Relaxed crystal structures

Ba2SrB2N4 (Fd-3m), relaxed in r2SCAN:
{"group": "Fd-3m", "origin": 1, "cell": {"a": 15.845}, "sites": [["Sr", "8a", 0, 0, 0], ["Sr", "16d", 0.625, 0.625, 0.625], ["Ba", "16c", 0.125, 0.125, 0.125], ["Ba", "32e", 0.384, 0.384, 0.384], ["B", "48f", 0.2449, 0, 0], ["N", "48f", 0.1605, 0, 0], ["N", "48f", 0.3296, 0, 0]]}

NaBa2Ca2B3N6 (C2/m), relaxed in r2SCAN:
{"group": "C2/m", "cell": {"a": 7.632, "b": 11.17, "c": 6.406, "beta": 127.21}, "sites": [["Ca", "2a", 0, 0, 0], ["Ca", "2d", 0, 0.5, 0.5], ["Na", "2c", 0, 0, 0.5], ["Ba", "4e", 0.25, 0.25, 0], ["B", "2b", 0, 0.5, 0], ["B", "4f", 0.25, 0.25, 0.5], ["N", "4i", 0.3363, 0, 0.0234], ["N", "8j", 0.1871, 0.1518, 0.3502]]}

Ba2Ca3B2C3N4 (Fmmm), relaxed in r2SCAN:
{"group": "Fmmm", "cell": {"a": 10.316, "b": 11.281, "c": 7.622}, "sites": [["Ca", "4a", 0, 0, 0], ["Ca", "8d", 0.25, 0, 0.25], ["Ba", "8c", 0, 0.25, 0.25], ["C", "4b", 0, 0, 0.5], ["C", "8i", 0, 0, 0.3254], ["B", "8e", 0.25, 0.25, 0], ["N", "16o", 0.181, 0.149, 0]]}

Na2Ba4Ca3MgB6N12 (C2/m), relaxed in r2SCAN:
{"group": "C2/m", "cell": {"a": 10.072, "b": 11.043, "c": 7.547, "beta": 90.68}, "sites": [["Ca", "2a", 0, 0, 0], ["Mg", "2d", 0, 0.5, 0.5], ["Ca", "4i", 0.2509, 0, 0.2529], ["Na", "4i", 0.2531, 0, 0.7507], ["Ba", "8j", -0.0012, 0.2507, 0.2492], ["B", "2c", 0, 0, 0.5], ["B", "2b", 0, 0.5, 0], ["B", "4e", 0.25, 0.25, 0], ["B", "4f", 0.25, 0.25, 0.5], ["N", "4i", 0.0109, 0, 0.3232], ["N", "4i", 0.5092, 0, 0.8212], ["N", "8j", 0.1774, 0.1494, 0.0141], ["N", "8j", 0.6723, 0.1506, 0.5076]]}

NaLiBa3Ca5B6N12 (Cm), relaxed in r2SCAN:
{"group": "Cm", "cell": {"a": 11.11, "b": 9.989, "c": 7.413, "beta": 87.86}, "sites": [["Ca", "2a", 0, 0, 0], ["Li", "2a", 0.5463, 0, 0.4549], ["Ba", "2a", 0.268, 0, 0.2424], ["Ba", "2a", 0.7538, 0, 0.7381], ["Ba", "2a", 0.2639, 0, 0.733], ["Na", "2a", 0.7508, 0, 0.2405], ["Ca", "4b", 0.0091, 0.2547, 0.2514], ["Ca", "4b", 0.0056, 0.2585, 0.7344], ["B", "2a", 0.0087, 0, 0.4961], ["B", "2a", 0.5124, 0, 0.0012], ["B", "4b", 0.2528, 0.2518, -0.0024], ["B", "4b", 0.2551, 0.2596, 0.4853], ["N", "2a", 1.0116, 0, 0.3163], ["N", "2a", 0.0087, 0, 0.6768], ["N", "2a", 0.5164, 0, 0.1812], ["N", "2a", 0.5046, 0, 0.8209], ["N", "4b", 0.1503, 0.1817, -0.0112], ["N", "4b", 0.8578, 0.1835, 0.0009], ["N", "4b", 0.6507, 0.1742, 0.485], ["N", "4b", 0.3584, 0.1912, 0.4948]]}

Ba2LuBO2N2 (P4/mmm), relaxed in r2SCAN:
{"group": "P4/mmm", "cell": {"a": 4.307, "c": 7.466}, "sites": [["Ba", "2g", 0, 0, 0.2443], ["Lu", "1c", 0.5, 0.5, 0], ["B", "1d", 0.5, 0.5, 0.5], ["O", "2f", 0, 0.5, 0], ["N", "2h", 0.5, 0.5, 0.3199]]}

Ba2LuBO2N2 (C2/m), relaxed in r2SCAN:
{"group": "C2/m", "cell": {"a": 6.172, "b": 6.107, "c": 7.203, "beta": 100.4}, "sites": [["Lu", "2a", 0, 0, 0], ["B", "2c", 0, 0, 0.5], ["O", "4e", 0.25, 0.25, 0], ["N", "4i", 0.0816, 0, 0.3398], ["Ba", "4i", 0.552, 0, 0.2562]]}

Na2Ba4Ca3MgB6N12 (Cm), relaxed in r2SCAN:
{"group": "Cm", "cell": {"a": 10.132, "b": 11.092, "c": 7.6, "beta": 90.98}, "sites": [["Na", "2a", 0.004, 0, 0.997], ["Na", "2a", 0.5037, 0, 0.4909], ["Ba", "4b", 0.242, 0.2536, 0.5068], ["Ba", "4b", 0.2439, 0.2434, 0.0064], ["Ca", "2a", 0.496, 0, 0.0122], ["Ca", "2a", 0.7539, 0, 0.2503], ["Ca", "2a", 0.9983, 0, 0.5215], ["Mg", "2a", 0.2818, 0, 0.7226], ["B", "2a", 0.2495, 0, 0.275], ["B", "2a", 0.7453, 0, 0.7563], ["B", "4b", 0.4902, 0.2421, 0.7553], ["B", "4b", 0.4967, 0.2486, 0.2569], ["N", "2a", 0.2399, 0, 0.4522], ["N", "2a", 0.2598, 0, 0.0993], ["N", "2a", 0.7344, 0, 0.9319], ["N", "2a", 0.7567, 0, 0.5802], ["N", "4b", 0.0647, 0.1584, 0.7463], ["N", "4b", 0.0717, 0.3503, 0.2421], ["N", "4b", 0.4136, 0.1431, 0.764], ["N", "4b", 0.4235, 0.3481, 0.2718]]}

Na3Ba3Ca3ScB6N12 (R3m), relaxed in r2SCAN:
{"group": "R3m", "cell": {"a": 10.707, "c": 12.608}, "sites": [["Ca", "3a", 0, 0, 0], ["Sc", "3a", 0, 0, 0.5296], ["Ca", "3a", 0, 0, 0.2544], ["Ca", "3a", 0, 0, 0.7634], ["Ba", "9b", 0.1657, 0.8343, 0.0838], ["Na", "9b", 0.8375, 0.1625, 0.915], ["B", "9b", 0.8324, 0.1676, 0.1676], ["B", "9b", 0.8387, 0.1613, 0.6715], ["N", "9b", 0.898, 0.102, 0.1232], ["N", "9b", 0.1022, 0.8978, 0.8837], ["N", "9b", 0.9021, 0.0979, 0.6177], ["N", "9b", 0.1077, 0.8923, 0.3871]]}

Ba2LuBO2N2 (C2/m), relaxed in HSEsol:
{"group": "C2/m", "cell": {"a": 6.105, "b": 6.041, "c": 7.125, "beta": 100.75}, "sites": [["Lu", "2a", 0, 0, 0], ["B", "2c", 0, 0, 0.5], ["O", "4e", 0.25, 0.25, 0], ["N", "4i", 0.086, 0, 0.3407], ["Ba", "4i", 0.5526, 0, 0.2559]]}

Na2Ba3Ca5B6N12 (P-1), relaxed in r2SCAN:
{"group": "P-1", "cell": {"a": 6.526, "b": 6.8, "c": 10.234, "alpha": 90.63, "beta": 90.37, "gamma": 110.94}, "sites": [["Ca", "1a", 0, 0, 0], ["Ca", "1h", 0.5, 0.5, 0.5], ["Ca", "1g", 0, 0.5, 0.5], ["Ca", "2i", 0.2416, 0.2533, 0.2539], ["Na", "2i", 0.7663, 0.7479, 0.256], ["Ba", "1d", 0.5, 0, 0], ["Ba", "1c", 0, 0.5, 0], ["Ba", "1f", 0.5, 0, 0.5], ["B", "1e", 0.5, 0.5, 0], ["B", "1b", 0, 0, 0.5], ["B", "2i", 0.2324, 0.7459, 0.2569], ["B", "2i", 0.7608, 0.2557, 0.2548], ["N", "2i", 0.3264, 0.3223, 0.0154], ["N", "2i", 0.8404, 0.8101, 0.5094], ["N", "2i", 0.1628, 0.8642, 0.1772], ["N", "2i", 0.8578, 0.1618, 0.173], ["N", "2i", 0.6971, 0.3721, 0.6632], ["N", "2i", 0.3377, 0.6513, 0.664]]}

Na2Ba3Ca5B6N12 (P2/m), relaxed in r2SCAN:
{"group": "P2/m", "cell": {"a": 6.456, "b": 9.995, "c": 6.863, "beta": 112.13}, "sites": [["Na", "1a", 0, 0, 0], ["Na", "1h", 0.5, 0.5, 0.5], ["Ba", "1c", 0, 0, 0.5], ["Ba", "1d", 0.5, 0, 0], ["Ba", "1e", 0.5, 0.5, 0], ["Ca", "1f", 0, 0.5, 0.5], ["Ca", "4o", 0.2444, 0.2544, 0.2528], ["B", "1b", 0, 0.5, 0], ["B", "1g", 0.5, 0, 0.5], ["B", "4o", 0.2389, 0.2566, 0.7464], ["N", "2m", 0.3229, 0, 0.3188], ["N", "2n", 0.1555, 0.5, 0.1951], ["N", "4o", 0.1535, 0.1869, 0.8641], ["N", "4o", 0.3272, 0.3262, 0.6305]]}

Na2Ba3Ca5B6N12 (P2/m), relaxed in r2SCAN:
{"group": "P2/m", "cell": {"a": 6.58, "b": 10.046, "c": 6.811, "beta": 112.34}, "sites": [["Na", "1a", 0, 0, 0], ["Ca", "1h", 0.5, 0.5, 0.5], ["Ba", "1c", 0, 0, 0.5], ["Ba", "1d", 0.5, 0, 0], ["Ba", "1e", 0.5, 0.5, 0], ["Na", "1f", 0, 0.5, 0.5], ["Ca", "4o", 0.2384, 0.2492, 0.2477], ["B", "1b", 0, 0.5, 0], ["B", "1g", 0.5, 0, 0.5], ["B", "4o", 0.2464, 0.2551, 0.7451], ["N", "2m", 0.3213, 0, 0.3201], ["N", "2n", 0.1762, 0.5, 0.1823], ["N", "4o", 0.1512, 0.1867, 0.856], ["N", "4o", 0.3494, 0.3198, 0.6387]]}
